Relaxed surfaces of MoNb2CN2 (Amm2)

Miller indices refer to the conventional cell with roughly a = 2.9 Å, b = 2.9 Å, c = 15.3 Å. A slab's termination, or an adsorbate's site, needn't be the most stable one. Unless it was free, the lattice is the bulk crystal's, which may come from another functional.

A (001) slab (2 C, 2 Mo, 4 N and 4 Nb atoms), relaxed in r2SCAN with the first 4 atoms held:
12
Lattice="2.8527 0 0 0 2.9464 0 0 0 28.3688" pbc="T T F"
Nb 0 0 12.511
N 1.426 1.473 13.342
Mo 0 1.473 15.027
C 1.426 0 15.851
Mo 0 0 7.449
C 1.426 1.473 8.187
Nb 0 1.473 9.929
N 1.426 0 10.811
Nb 0 0 17.577
N 1.426 1.473 18.434
Nb 0 1.473 20.206
N 1.426 0 20.801
